Relaxed surfaces of La3O2SeBi (R3m)

Miller indices refer to the conventional cell with roughly a = 4.2 Å, c = 34.2 Å. A slab's termination, or an adsorbate's site, needn't be the most stable one. Unless it was free, the lattice is the bulk crystal's, which may come from another functional.

A (01-15) slab (4 Bi, 12 La, 8 O and 4 Se atoms), relaxed in r2SCAN+rVV10 with the first 14 atoms held:
28
Lattice="4.2422 0 0 2.1211 12.74 0 0 0 27.2122" pbc="T T F"
O 4.242 4.326 11.042
Bi 4.242 0.575 11.779
La 2.121 3.159 11.799
La 4.242 10.975 11.893
La 4.242 6.316 12.132
Se 2.121 8.744 12.067
O 2.121 5.257 12.949
O 2.121 2.56 14.263
La 4.242 1.393 15.02
Bi 4.242 11.549 15.001
La 2.121 9.209 15.115
Se 4.242 6.978 15.288
La 2.121 4.55 15.354
O 4.242 3.492 16.171
Bi 2.121 2.37 8.261
O 2.121 6.03 8.255
La 4.242 0.071 8.616
La 4.242 4.922 8.676
Se 4.242 10.495 8.798
La 2.121 8.029 9.134
O 4.242 7.068 9.885
O 4.242 0.749 17.337
La 4.242 12.445 18.067
La 4.242 7.355 18.334
La 4.242 2.796 18.466
Se 2.121 5.252 18.537
Bi 2.121 9.744 18.463
O 2.121 1.815 18.936

A (11-20) slab (5 Bi, 15 La, 10 O and 5 Se atoms), relaxed in r2SCAN+rVV10:
35
Lattice="7.3477 0 0 2.4492 11.1721 0 0 0 24.1244" pbc="T T F"
Bi 2.49 7.37 7.337
La 4.976 5.412 7.671
Se 7.293 3.412 7.791
La 7.31 9.73 8.12
La 2.463 1.333 8.154
O 4.706 0.839 8.271
O 5.04 10.311 8.251
La 1.275 5.404 9.656
Se 3.742 3.636 9.833
Bi 6.08 7.297 9.863
La 6.134 1.496 9.99
La 3.63 9.537 9.964
O 8.569 10.264 10.02
O 1.222 0.873 10.056
O 4.848 0.905 12.062
La 2.447 1.379 12.062
Se 7.436 3.609 12.062
La 4.911 5.351 12.062
Bi 2.363 7.249 12.062
La 7.319 9.648 12.062
O 4.913 10.242 12.062
O 1.222 0.873 14.068
La 6.134 1.496 14.134
O 8.569 10.264 14.105
La 3.63 9.537 14.16
Se 3.742 3.636 14.291
Bi 6.08 7.297 14.261
La 1.275 5.404 14.468
O 4.706 0.839 15.854
O 5.04 10.311 15.873
La 2.463 1.333 15.97
La 7.31 9.73 16.005
Se 7.293 3.412 16.333
La 4.976 5.412 16.454
Bi 2.49 7.37 16.787

A (01-18) slab (4 Bi, 12 La, 8 O and 4 Se atoms), relaxed in r2SCAN+rVV10 with the first 10 atoms held:
28
Lattice="4.2422 0 0 0 14.8592 0 0 0 26.7941" pbc="T T F"
Bi 2.121 4.732 11.292
O 2.121 8.553 11.386
La 0 7.25 11.872
La 2.121 10.259 12.882
Se 0 12.644 13.344
O 0 9.049 13.45
La 2.121 0 13.658
Bi 0 2.31 14.055
O 0 6.131 14.148
La 2.121 4.828 14.634
Se 0 2.933 7.846
La 2.121 4.942 8.028
Bi 0 7.336 8.281
O 0 10.881 9.03
La 2.121 9.699 9.203
La 0 12.605 10.326
Se 2.121 0.128 10.656
La 0 2.388 10.656
O 2.121 11.487 10.88
La 0 7.9 15.555
Se 2.121 10.172 16.174
O 2.121 6.652 16.288
La 0 12.341 16.389
O 2.121 3.642 16.811
Bi 2.121 14.606 17.114
La 0 2.43 17.196
La 2.121 5.347 18.254
O 0 4.479 18.537

A (01-12) slab (4 Bi, 12 La, 8 O and 4 Se atoms), relaxed in r2SCAN+rVV10 with the first 11 atoms held:
28
Lattice="4.2422 0 0 0 11.4374 0 0 0 29.7335" pbc="T T F"
La 0 7.845 12.464
O 0 10.183 12.976
Bi 2.121 5.361 13.173
La 0 3.147 13.941
Se 2.121 1.056 14.736
O 0 7.965 14.997
La 0 10.182 15.483
La 2.121 7.059 16.052
O 2.121 9.396 16.565
Bi 0 4.574 16.761
La 2.121 2.361 17.53
O 0 9.535 8.388
La 0 0.201 8.662
La 2.121 8.574 9.057
Bi 0 6.079 9.197
O 2.121 11.099 9.528
La 2.121 4.104 10.294
Se 0 1.907 11.154
O 2.121 8.76 11.433
La 2.121 11.009 12.017
Se 0 0.358 18.274
O 2.121 7.045 18.425
La 2.121 9.398 19.049
La 0 6.323 19.438
O 0 8.544 19.563
Bi 2.121 3.787 20.558
La 0 1.287 21.216
Se 2.121 10.906 21.751
